Relaxed structures from a DFT study of Ru (P63/mmc); in compression along [2-1-10]

They can include metastable forms, forms that only their symmetry keeps from distorting, and reference structures, such as a clean host or a free molecule. Many lattices were held, and may come from another functional.

The crystal (Ru), relaxed in r2SCAN with its compressive strain held at 0.8% and its other strains free:
{"group": "Cmcm", "cell": {"a": 2.683, "b": 4.694, "c": 4.267}, "sites": [["Ru", "4c", 0, 0.3337, 0.25]]}

The crystal (Ru), relaxed in r2SCAN with its compressive strain held at 2% and its other strains free:
{"group": "Cmcm", "cell": {"a": 2.65, "b": 4.709, "c": 4.278}, "sites": [["Ru", "4c", 0, 0.1656, 0.75]]}

The crystal (Ru), relaxed in r2SCAN with its compressive strain held at 4% and its other strains free:
{"group": "Cmcm", "cell": {"a": 2.596, "b": 4.734, "c": 4.295}, "sites": [["Ru", "4c", 0, 0.1646, 0.75]]}

The crystal (Ru), relaxed in r2SCAN with its compressive strain held at 6% and its other strains free:
{"group": "Cmcm", "cell": {"a": 2.542, "b": 4.762, "c": 4.313}, "sites": [["Ru", "4c", 0, 0.1633, 0.75]]}

The crystal (Ru), relaxed in r2SCAN with its compressive strain held at 8% and its other strains free:
{"group": "Cmcm", "cell": {"a": 2.488, "b": 4.794, "c": 4.334}, "sites": [["Ru", "4c", 0, 0.3384, 0.75]]}

The crystal (Ru), relaxed in r2SCAN with its compressive strain held at 10% and its other strains free:
{"group": "Cmcm", "cell": {"a": 2.434, "b": 4.827, "c": 4.358}, "sites": [["Ru", "4c", 0, 0.1597, 0.25]]}

The crystal (Ru), relaxed in r2SCAN with its compressive strain held at 12% and its other strains free:
{"group": "Cmcm", "cell": {"a": 2.38, "b": 4.867, "c": 4.389}, "sites": [["Ru", "4c", 0, 0.3428, 0.25]]}

The crystal (Ru), relaxed in r2SCAN with its compressive strain held at 14% and its other strains free:
{"group": "Cmcm", "cell": {"a": 2.326, "b": 4.923, "c": 4.434}, "sites": [["Ru", "4c", 0, 0.3481, 0.25]]}

The crystal (Ru), relaxed in r2SCAN with its compressive strain held at 16% and its other strains free:
{"group": "Cmcm", "cell": {"a": 2.272, "b": 5.03, "c": 4.509}, "sites": [["Ru", "4c", 0, 0.1419, 0.25]]}

The crystal (Ru), relaxed in r2SCAN with its compressive strain held at 18% and its other strains free:
{"group": "Cmcm", "cell": {"a": 2.217, "b": 5.218, "c": 4.601}, "sites": [["Ru", "4c", 0, 0.3672, 0.25]]}

The crystal (Ru), relaxed in r2SCAN with its compressive strain held at 17% and its other strains free:
{"group": "Cmcm", "cell": {"a": 2.244, "b": 5.134, "c": 4.565}, "sites": [["Ru", "4c", 0, 0.3631, 0.25]]}

The crystal (Ru), relaxed in r2SCAN with its compressive strain held at 16.5% and its other strains free:
{"group": "Cmcm", "cell": {"a": 2.258, "b": 5.08, "c": 4.536}, "sites": [["Ru", "4c", 0, 0.1395, 0.75]]}

The crystal (Ru), relaxed in r2SCAN with its compressive strain held at 16.25% and its other strains free:
{"group": "Cmcm", "cell": {"a": 2.265, "b": 5.049, "c": 4.519}, "sites": [["Ru", "4c", 0, 0.359, 0.25]]}

The crystal (Ru), relaxed in r2SCAN with its compressive strain held at 15.31% and its other strains free:
{"group": "Cmcm", "cell": {"a": 2.29, "b": 4.979, "c": 4.479}, "sites": [["Ru", "4c", 0, 0.1452, 0.75]]}

The crystal (Ru), relaxed in PBEsol with its compressive strain held at 0.8% and its other strains free:
{"group": "Cmcm", "cell": {"a": 2.67, "b": 4.672, "c": 4.254}, "sites": [["Ru", "4c", 0, 0.3337, 0.25]]}

The crystal (Ru), relaxed in PBEsol with its compressive strain held at 2% and its other strains free:
{"group": "Cmcm", "cell": {"a": 2.638, "b": 4.687, "c": 4.264}, "sites": [["Ru", "4c", 0, 0.1656, 0.75]]}

The crystal (Ru), relaxed in PBEsol with its compressive strain held at 4% and its other strains free:
{"group": "Cmcm", "cell": {"a": 2.584, "b": 4.712, "c": 4.281}, "sites": [["Ru", "4c", 0, 0.1646, 0.75]]}

The crystal (Ru), relaxed in PBEsol with its compressive strain held at 6% and its other strains free:
{"group": "Cmcm", "cell": {"a": 2.53, "b": 4.74, "c": 4.3}, "sites": [["Ru", "4c", 0, 0.1632, 0.75]]}

The crystal (Ru), relaxed in PBEsol with its compressive strain held at 8% and its other strains free:
{"group": "Cmcm", "cell": {"a": 2.476, "b": 4.771, "c": 4.321}, "sites": [["Ru", "4c", 0, 0.1616, 0.75]]}

The crystal (Ru), relaxed in PBEsol with its compressive strain held at 10% and its other strains free:
{"group": "Cmcm", "cell": {"a": 2.423, "b": 4.804, "c": 4.344}, "sites": [["Ru", "4c", 0, 0.1597, 0.75]]}

The crystal (Ru), relaxed in PBEsol with its compressive strain held at 12% and its other strains free:
{"group": "Cmcm", "cell": {"a": 2.369, "b": 4.844, "c": 4.373}, "sites": [["Ru", "4c", 0, 0.1572, 0.75]]}

The crystal (Ru), relaxed in PBEsol with its compressive strain held at 14% and its other strains free:
{"group": "Cmcm", "cell": {"a": 2.315, "b": 4.897, "c": 4.417}, "sites": [["Ru", "4c", 0, 0.152, 0.75]]}

The crystal (Ru), relaxed in PBEsol with its compressive strain held at 18% and its other strains free:
{"group": "Cmcm", "cell": {"a": 2.207, "b": 5.16, "c": 4.576}, "sites": [["Ru", "4c", 0, 0.135, 0.75]]}

The crystal (Ru), relaxed in PBEsol with its compressive strain held at 17% and its other strains free:
{"group": "Cmcm", "cell": {"a": 2.234, "b": 5.078, "c": 4.536}, "sites": [["Ru", "4c", 0, 0.139, 0.75]]}

The crystal (Ru), relaxed in PBEsol with its compressive strain held at 16.5% and its other strains free:
{"group": "Cmcm", "cell": {"a": 2.248, "b": 5.023, "c": 4.503}, "sites": [["Ru", "4c", 0, 0.1416, 0.75]]}

The crystal (Ru), relaxed in PBEsol with its compressive strain held at 16% and its other strains free:
{"group": "Cmcm", "cell": {"a": 2.261, "b": 4.992, "c": 4.486}, "sites": [["Ru", "4c", 0, 0.1435, 0.75]]}

The crystal (Ru), relaxed in PBEsol with its compressive strain held at 15% and its other strains free:
{"group": "Cmcm", "cell": {"a": 2.288, "b": 4.932, "c": 4.449}, "sites": [["Ru", "4c", 0, 0.1472, 0.75]]}

The crystal (Ru), relaxed in RPBE with its compressive strain held at 0.8% and its other strains free:
{"group": "Cmcm", "cell": {"a": 2.713, "b": 4.747, "c": 4.318}, "sites": [["Ru", "4c", 0, 0.1663, 0.75]]}

The crystal (Ru), relaxed in RPBE with its compressive strain held at 2% and its other strains free:
{"group": "Cmcm", "cell": {"a": 2.68, "b": 4.762, "c": 4.328}, "sites": [["Ru", "4c", 0, 0.1657, 0.25]]}

The crystal (Ru), relaxed in RPBE with its compressive strain held at 4% and its other strains free:
{"group": "Cmcm", "cell": {"a": 2.626, "b": 4.786, "c": 4.346}, "sites": [["Ru", "4c", 0, 0.1647, 0.75]]}

The crystal (Ru), relaxed in RPBE with its compressive strain held at 6% and its other strains free:
{"group": "Cmcm", "cell": {"a": 2.571, "b": 4.814, "c": 4.364}, "sites": [["Ru", "4c", 0, 0.1634, 0.75]]}

The crystal (Ru), relaxed in RPBE with its compressive strain held at 8% and its other strains free:
{"group": "Cmcm", "cell": {"a": 2.516, "b": 4.845, "c": 4.384}, "sites": [["Ru", "4c", 0, 0.1618, 0.75]]}

The crystal (Ru), relaxed in RPBE with its compressive strain held at 10% and its other strains free:
{"group": "Cmcm", "cell": {"a": 2.461, "b": 4.878, "c": 4.408}, "sites": [["Ru", "4c", 0, 0.16, 0.75]]}

The crystal (Ru), relaxed in RPBE with its compressive strain held at 12% and its other strains free:
{"group": "Cmcm", "cell": {"a": 2.407, "b": 4.919, "c": 4.438}, "sites": [["Ru", "4c", 0, 0.1576, 0.75]]}

The crystal (Ru), relaxed in RPBE with its compressive strain held at 14% and its other strains free:
{"group": "Cmcm", "cell": {"a": 2.352, "b": 4.974, "c": 4.485}, "sites": [["Ru", "4c", 0, 0.1525, 0.25]]}

The crystal (Ru), relaxed in RPBE with its compressive strain held at 16% and its other strains free:
{"group": "Cmcm", "cell": {"a": 2.297, "b": 5.075, "c": 4.559}, "sites": [["Ru", "4c", 0, 0.1429, 0.75]]}

The crystal (Ru), relaxed in RPBE with its compressive strain held at 18% and its other strains free:
{"group": "Cmcm", "cell": {"a": 2.243, "b": 5.259, "c": 4.655}, "sites": [["Ru", "4c", 0, 0.1338, 0.75]]}

The crystal (Ru), relaxed in RPBE with its compressive strain held at 17% and its other strains free:
{"group": "Cmcm", "cell": {"a": 2.27, "b": 5.173, "c": 4.615}, "sites": [["Ru", "4c", 0, 0.138, 0.75]]}

The crystal (Ru), relaxed in RPBE with its compressive strain held at 16.5% and its other strains free:
{"group": "Cmcm", "cell": {"a": 2.284, "b": 5.122, "c": 4.587}, "sites": [["Ru", "4c", 0, 0.1406, 0.75]]}

The crystal (Ru), relaxed in RPBE with its compressive strain held at 15.32% and its other strains free:
{"group": "Cmcm", "cell": {"a": 2.316, "b": 5.028, "c": 4.531}, "sites": [["Ru", "4c", 0, 0.1459, 0.25]]}
